Relaxed structures: amorphous Si53Mg47 oxynitride with 41% N

A learned potential made each cell by melting and quenching, and DFT then relaxed it at 0 K.

A cell of the glass, with its volume free (Mg20N22O33Si23), relaxed in r2SCAN+rVV10:
98
Lattice="10.4213 0 0 0 10.4213 0 0 0 10.4213" pbc="T T T"
N 2.699 0.258 0.022
O 8.336 8.923 0.089
N 6.118 3.636 0.171
N 3.636 7.973 0.298
Si 2.348 9.035 0.6
O 5.293 0.325 0.721
Mg 9.25 0.009 0.838
O 2.246 4.75 1.238
O 7.565 5.754 1.183
Mg 6.806 2.057 1.302
Si 1.024 3.691 1.254
O 8.696 1.701 1.472
Si 6.303 4.647 1.504
N 9.805 7.043 1.701
Mg 7.693 8.068 1.713
N 9.849 4.154 1.821
O 5 5.514 1.907
N 1.453 8.926 1.986
Si 9.042 5.607 2.079
Mg 4.433 7.34 2.085
N 1.019 2.27 2.19
Si 9.749 2.483 2.446
Si 5.218 10.287 2.388
O 6.8 3.613 2.608
Mg 3.56 4.383 2.645
O 9.14 9.435 2.561
Si 0.009 8.342 2.656
N 5.898 8.74 2.83
O 6.357 0.917 2.928
O 3.726 10.406 3.016
Mg 2.546 1.622 3.362
O 8.532 5.734 3.618
O 4.101 2.829 3.696
O 9.215 1.944 3.934
Mg 7.982 10.342 3.878
Mg 6.027 2.562 4.042
O 2.515 5.201 3.984
Mg 2.418 8.931 3.979
N 3.857 7.452 4.158
N 0.434 8.084 4.29
Si 5.305 8.251 4.436
Mg 0.838 6.053 4.563
Si 8.67 4.929 5.048
O 6.29 7.11 5.044
Si 3.31 6.082 5.109
N 7.503 3.666 5.222
N 10.269 4.423 5.193
Si 8.418 2.288 5.363
N 8.359 8.852 5.37
O 7.413 1.047 5.486
N 1.699 2.107 5.48
Mg 3.606 3.038 5.595
Si 10.041 8.761 5.635
O 5.304 9.466 5.635
O 2.062 6.524 6.043
Si 7.558 7.511 6.012
N 2.673 9.739 6.033
O 0.058 10.35 5.968
Si 0.502 3.187 6.088
N 4.289 5.037 6.071
Si 1.568 0.591 6.322
Mg 6.374 4.959 6.27
N 8.257 6.028 6.262
O 4.459 1.435 6.457
O 9.545 2.277 6.59
Mg 7.025 9.982 6.651
Si 4.179 10.282 6.657
O 0.08 8.019 7.028
Mg 2.103 7.959 7.277
O 6.882 8.066 7.41
O 1.07 3.775 7.562
Mg 9.686 6.339 7.605
Si 4.309 5.451 7.776
Mg 9.585 0.707 7.924
N 1.546 0.951 7.971
N 5.898 4.781 8.205
N 3.855 7.052 8.177
O 8.005 10.023 8.316
N 4.504 9.825 8.437
Mg 2.461 2.694 8.681
O 9.188 4.476 8.68
Si 0.324 4.393 8.922
N 3.526 4.405 8.95
O 8.536 7.077 9.004
Si 7.609 8.505 9.001
O 0.805 5.953 9.198
Si 4.584 8.174 9.198
O 4.443 2.052 9.251
Si 5.07 3.692 9.289
Mg 7.538 5.287 9.316
Si 1.327 0.138 9.396
O 1.263 8.835 9.615
Si 4.282 0.51 9.793
O 10.268 0.581 9.797
O 6.136 8.063 9.754
O 0.923 3.342 10.019
Mg 2.712 5.957 10.032
Mg 10.083 7.563 10.145

A cell of the glass, with its volume free (Mg21N24O33Si24), relaxed in r2SCAN+rVV10:
102
Lattice="10.541 0 0 0 10.541 0 0 0 10.541" pbc="T T T"
N 6.651 0.005 0.024
Si 4.106 3.665 0.112
O 0.333 7.782 0.172
Mg 6.238 2.024 0.325
N 0.922 5.202 0.294
N 8.229 7.263 0.462
O 4.203 2.168 0.858
Mg 2.315 8.704 0.924
Mg 2.779 0.754 1.166
O 9.476 3.695 1.246
Si 6.66 7.237 1.215
N 4.163 9.764 1.237
Si 9.638 7.593 1.325
N 3.523 4.577 1.418
Si 1.957 5.13 1.644
N 9.55 1.02 1.653
O 1.236 10.052 1.798
Mg 7.693 10.126 1.812
N 6.236 5.78 1.995
N 7.124 2.822 2.114
O 9.41 9.045 2.087
Si 8.819 2.415 2.18
Mg 4.245 6.298 2.411
O 2.2 6.546 2.42
N 6.435 8.443 2.465
Si 10.373 10.351 2.511
O 10.078 6.69 2.597
Si 4.965 9.282 2.625
Mg 3.706 3.007 2.694
O 1.128 4.162 2.758
Si 6.709 4.384 2.808
Mg 9.651 4.872 2.946
O 2.44 1.566 2.988
O 3.875 8.248 3.317
O 7.68 0.372 3.535
O 4.928 0.074 3.701
O 9.325 2.93 3.72
O 5.335 3.752 3.742
Mg 6.375 1.659 3.808
Mg 1.025 6.875 3.977
N 7.799 4.916 4.071
Mg 6.897 6.934 4.146
Si 1.528 1.018 4.215
N 0.203 10.458 4.183
Si 1.433 3.99 4.379
O 3.063 4.126 4.416
N 4.828 6.28 4.676
Mg 8.694 10.1 4.841
Si 3.812 7.649 4.885
N 1.111 2.458 5.046
Si 8.354 3.55 4.975
Si 4.554 4.663 4.981
O 0.566 5.195 5.003
O 2.63 0.166 5.191
Si 4.269 10.437 5.214
O 7.938 8.111 5.286
O 7.208 2.496 5.385
N 2.246 7.545 5.419
O 4.578 8.924 5.69
Mg 1.185 9.293 5.855
O 4.888 1.127 6.031
N 9.353 3.664 6.422
O 4.617 3.992 6.442
Si 0.266 2.622 6.54
Mg 3.393 2.42 6.644
O 10.087 8.544 6.663
Mg 6.686 1.251 6.784
Si 8.437 8.528 6.767
N 7.997 10.237 6.864
O 10.322 1.157 7.045
Mg 0.244 5.178 7.239
N 1.404 3.473 7.446
Mg 2.594 7.331 7.395
O 1.99 9.263 7.705
Si 9.033 0.56 7.934
O 7.179 4.669 7.904
Si 8.451 3.669 7.967
O 4.375 6.613 8.096
O 8.054 7.693 8.109
O 8.066 2.027 8.188
Mg 5.215 4.769 8.177
N 2.926 1.366 8.288
O 0.915 6.671 8.379
Mg 0.226 8.756 8.557
Si 2.849 10.281 8.712
Si 1.997 2.692 8.86
N 4.304 9.367 9.018
N 9.466 4.439 9.089
Mg 8.072 6.062 9.216
N 9.511 10.186 9.219
O 3.164 3.822 9.328
Si 4.313 7.608 9.397
Mg 7.816 9.068 9.588
O 5.585 3.816 9.994
Si 1.343 6.594 9.971
N 0.862 2.5 10.116
O 1.954 10.247 10.084
N 2.863 7.215 10.191
Si 10.43 3.867 10.392
N 5.691 7.792 10.406
Mg 0.163 0.636 10.471
Si 5.259 9.61 10.464

A cell of the glass, with its volume free (Mg20N22O33Si23), relaxed in r2SCAN+rVV10:
98
Lattice="10.5081 0 0 0 10.5081 0 0 0 10.5081" pbc="T T T"
O 3.423 9.398 0.082
Mg 9.614 1.936 0.204
N 8.501 0.154 0.29
Mg 1.798 6.456 0.341
Mg 5.279 2.113 0.375
O 9.109 3.841 0.401
O 0.804 5.137 1.236
N 5.846 0.316 1.258
Si 3.276 3.542 1.309
N 3.638 5.255 1.272
Si 5.338 5.929 1.262
O 7.214 7.921 1.264
Si 9.862 4.652 1.621
O 6.619 5.009 1.572
Mg 4.062 9.742 1.903
Si 9.091 10.449 1.91
N 10.419 1.047 1.972
O 9.025 6.053 2.002
O 2.382 7.589 1.997
N 9.609 8.79 1.987
Mg 1.091 8.997 1.969
O 4.736 3.007 2.065
N 2.06 2.844 2.154
Si 8.486 7.584 2.24
O 2.317 10.5 2.461
Si 1.445 1.359 2.621
Si 3.328 6.436 2.583
N 4.96 6.964 2.578
Si 6.427 0.277 2.907
O 9.451 3.806 2.976
N 8.065 0.497 3.147
Mg 7.701 4.88 3.268
Mg 9.364 1.985 3.701
Si 5.079 2.868 3.72
N 5.642 9.36 3.713
N 7.635 7.326 3.752
Si 5.935 7.692 3.767
Mg 2.015 3.924 3.867
O 2.699 5.815 3.886
N 5.437 1.246 3.963
O 6.326 3.816 4.218
O 1.114 1.761 4.305
O 3.767 3.316 4.551
O 10.205 7.597 4.818
Si 5.023 10.405 5.001
Mg 1.383 6.589 5.093
O 5.411 6.928 5.131
Si 8.691 7.005 5.092
O 0.837 4.754 5.158
O 3.465 10.123 5.202
N 8.577 5.313 5.371
Si 9.948 4.391 5.797
Si 0.862 1.762 5.944
N 9.808 2.638 5.936
Mg 6.79 4.329 6.069
Mg 3.737 3.426 6.425
O 2.967 6.722 6.426
Si 4.632 6.59 6.493
O 8.332 7.784 6.516
Mg 10.157 8.806 6.528
N 5.863 10.365 6.519
N 0.67 0.208 6.642
O 2.042 2.517 6.856
Mg 2.676 10.077 6.88
O 4.889 5.027 6.958
O 5.259 2.502 7.34
O 0.576 7.072 7.29
Mg 6.821 8.769 7.394
O 10.045 4.53 7.51
Si 9.334 2.985 7.649
O 5.235 7.559 7.59
Si 5.261 0.81 7.742
N 7.727 3.442 7.725
Si 2.106 7.06 7.846
Mg 9.285 6.361 7.923
O 3.718 0.645 8.181
Si 0.029 0.361 8.251
N 2.603 8.595 8.26
O 9.665 9.514 8.357
Si 6.455 2.795 8.523
N 10.064 1.916 8.699
Mg 2.385 1.939 8.882
O 2.552 5.977 8.989
N 6.279 1.197 9.151
Mg 4.418 5.14 9.244
Mg 4.551 8.374 9.256
O 1.334 0.242 9.38
N 6.516 9.076 9.453
N 8.321 6.809 9.587
O 5.948 3.799 9.696
Si 2.085 9.286 9.699
N 5.466 6.625 10.223
Si 6.929 7.562 10.151
Mg 9.445 8.705 10.161
O 3.451 2.968 10.256
Mg 7.6 4.929 10.305
O 0.953 8.362 10.438
Si 6.865 10.485 10.363

A cell of the glass, with its volume free (Mg22N24O34Si24), relaxed in r2SCAN+rVV10:
104
Lattice="10.5329 0 0 0 10.5329 0 0 0 10.5329" pbc="T T T"
N 0.738 0.881 0.006
Si 7.975 3.376 0.285
N 6.264 6.85 0.341
Mg 0.475 4.826 0.415
Si 7.863 7.73 0.367
O 4.568 4.673 0.458
Mg 7.246 0.679 0.784
N 8.307 9.294 0.779
O 3.7 2.261 1.013
O 6.692 2.821 1.113
N 9.171 4.205 1.065
Si 4.016 10.383 1.096
N 4.435 8.679 1.225
O 8.764 6.865 1.36
Si 3.703 3.791 1.492
O 2.085 4.071 1.527
Mg 1.68 1.917 1.613
Mg 0.798 9.88 1.562
O 5.454 0.436 1.656
O 2.394 7.006 1.668
Mg 5.903 5.349 1.851
N 2.687 0.08 2.139
Si 8.997 5.454 2.147
Si 3.774 7.679 2.448
Si 8.542 9.433 2.559
O 10.491 5.813 2.697
O 7.891 0.387 2.753
Mg 5.621 2.176 2.786
O 4.525 3.894 2.928
Mg 1.776 5.325 2.912
O 4.721 6.463 2.906
O 0.397 1.394 3.235
N 7.637 5.345 3.17
N 10.173 9.27 3.194
O 7.509 8.541 3.541
Mg 6.207 10.099 3.543
Si 3.113 10.28 3.771
Mg 0.245 7.364 3.929
N 3.424 8.575 3.851
O 7.062 2.705 4.099
Si 0.194 0.06 4.221
N 4.526 0.597 4.291
O 1.569 3.877 4.285
Si 7.569 4.188 4.385
Mg 4.777 5.297 4.588
N 2.171 6.362 4.595
Mg 7.529 6.925 4.665
Mg 1.596 2.054 4.765
N 1.801 10.49 4.832
O 9.514 6.536 5.187
Si 3.212 7.549 5.236
O 9.022 3.926 5.252
Mg 8.163 1.751 5.438
Si 1.975 4.909 5.454
O 6.587 4.952 5.475
O 6.769 0.247 5.565
N 9.787 0.376 5.669
O 4.716 7.036 5.651
Si 5.194 0.692 5.862
O 3.529 4.464 5.95
Si 9.768 5.183 6.066
O 5.088 2.3 6.332
Mg 8.162 9.648 6.319
O 2.368 2.245 6.523
O 2.493 8.033 6.615
N 0.815 5.001 6.719
O 7.502 7.803 6.657
Mg 2.515 10.012 6.69
Si 3.744 3.043 6.886
N 4.565 10.211 7.106
O 7.676 2.376 7.337
Mg 6.945 4.202 7.333
O 8.695 5.474 7.332
Mg 5.463 7.762 7.287
Si 10.262 0.444 7.354
Si 8.631 7.115 7.68
O 10.043 7.863 7.689
Mg 1.249 6.968 7.802
O 10.454 1.983 7.969
Mg 1.442 3.356 8.002
N 1.096 10.211 8.054
N 8.766 10.47 8.138
O 5.829 5.886 8.234
N 3.66 3.448 8.484
Si 7.744 1.285 8.57
Si 4.976 10.356 8.755
O 5.563 8.796 9.136
N 6.188 0.933 9.24
Mg 4.046 5.239 9.181
N 8.115 7.11 9.283
Mg 9.905 9.138 9.36
Si 6.854 5.964 9.496
O 7.252 4.381 9.619
N 3.562 7.128 9.645
Si 1.783 10.327 9.62
Si 10.345 2.033 9.676
O 0.611 3.425 9.743
O 1.132 6.252 9.814
N 3.59 0.066 9.865
Mg 4.714 2.358 9.867
N 8.62 2.013 9.962
Si 4.896 7.852 10.356
N 1.308 8.845 10.406
Si 2.114 7.354 10.52

A cell of the glass, with its volume free (Mg20N22O33Si23), relaxed in r2SCAN+rVV10:
98
Lattice="10.4785 0 0 0 10.4785 0 0 0 10.4785" pbc="T T T"
O 8.723 0.86 0.184
Si 3.75 4.574 0.165
O 4.959 3.44 0.31
O 1.572 6.708 0.508
Si 1.856 10.194 0.656
O 3.015 9.074 0.803
Si 9.018 2.267 0.914
N 0.176 2.742 1.013
Mg 3.821 2.125 1.348
Si 6.579 7.029 1.447
Mg 9.884 6.083 1.498
O 6.117 0.22 1.655
N 7.901 8.016 1.674
Mg 6.52 3.392 1.763
N 3.662 5.275 1.752
Si 2.141 6.096 1.916
O 1.183 0.085 2.088
N 6.541 5.432 2.203
O 5.161 7.451 2.308
N 8.18 2.325 2.383
Si 0.852 3.398 2.492
N 0.924 5.089 2.504
Mg 3.584 8.657 2.619
N 2.326 2.529 2.698
O 5.177 2.343 2.83
Si 4.935 5.807 2.756
Mg 7.951 0.228 2.88
Si 5.297 0.66 2.988
N 3.665 0.164 3.142
O 2.288 7.247 3.076
Si 2.102 0.894 3.187
Si 8.531 8.051 3.279
O 9.299 6.569 3.355
O 9.381 9.402 3.473
N 10.361 2.982 3.862
Si 8.733 2.537 3.982
Mg 7.681 5.347 4.033
Mg 3.768 3.302 4.062
N 6.296 0.038 4.167
Mg 0.795 6.388 4.19
O 4.716 5.378 4.301
N 1.458 0.762 4.794
O 8.621 1.129 4.79
O 7.613 3.457 4.786
N 7.536 7.969 4.77
Si 0.938 2.404 5.11
Mg 3.549 0.05 5.247
Si 6.226 9.176 5.202
Mg 10.034 10.275 5.229
N 2.162 3.502 5.344
O 4.477 1.916 5.468
N 4.591 8.699 5.456
Mg 6.776 1.315 5.713
Mg 4.306 6.715 5.809
N 10.303 7.428 5.792
O 8.174 5.662 5.901
Si 8.595 7.196 5.992
N 2.299 6.22 6.084
O 10.355 2.419 6.365
Si 2.353 4.576 6.554
Mg 7.451 4.145 6.786
Si 1.043 7.025 6.818
N 6.683 9.897 6.765
Si 4.471 2.648 6.904
O 3.918 4.203 7.087
O 9.452 10.137 7.226
O 6.097 2.659 7.253
O 8.239 7.749 7.498
Mg 4.984 8.912 7.503
Si 8.048 9.412 7.601
O 1.066 4.439 7.677
O 5.301 7.005 7.686
Si 0.024 3.101 7.801
O 3.599 1.747 7.933
O 9.013 3.799 8.086
O 1.155 7.225 8.377
O 3.581 9.64 8.64
N 6.793 4.89 8.745
N 0.473 2.022 8.934
Si 5.693 6.14 8.988
Mg 9.959 0.223 9.157
Si 3.809 0.686 9.176
O 7.947 9.424 9.232
Mg 6.108 2.875 9.273
Si 8.334 4.615 9.425
Mg 0.935 5.522 9.527
O 5.378 0.972 9.59
O 4.238 5.737 9.615
Mg 2.236 8.176 9.7
Mg 8.385 7.594 9.813
N 9.341 5.772 10.065
O 0.796 9.592 10.072
Si 1.412 2.515 10.227
N 2.284 3.953 10.183
O 6.373 7.087 10.249
Mg 6.907 0.018 10.449
N 2.635 1.148 10.442
O 7.955 3.305 10.461
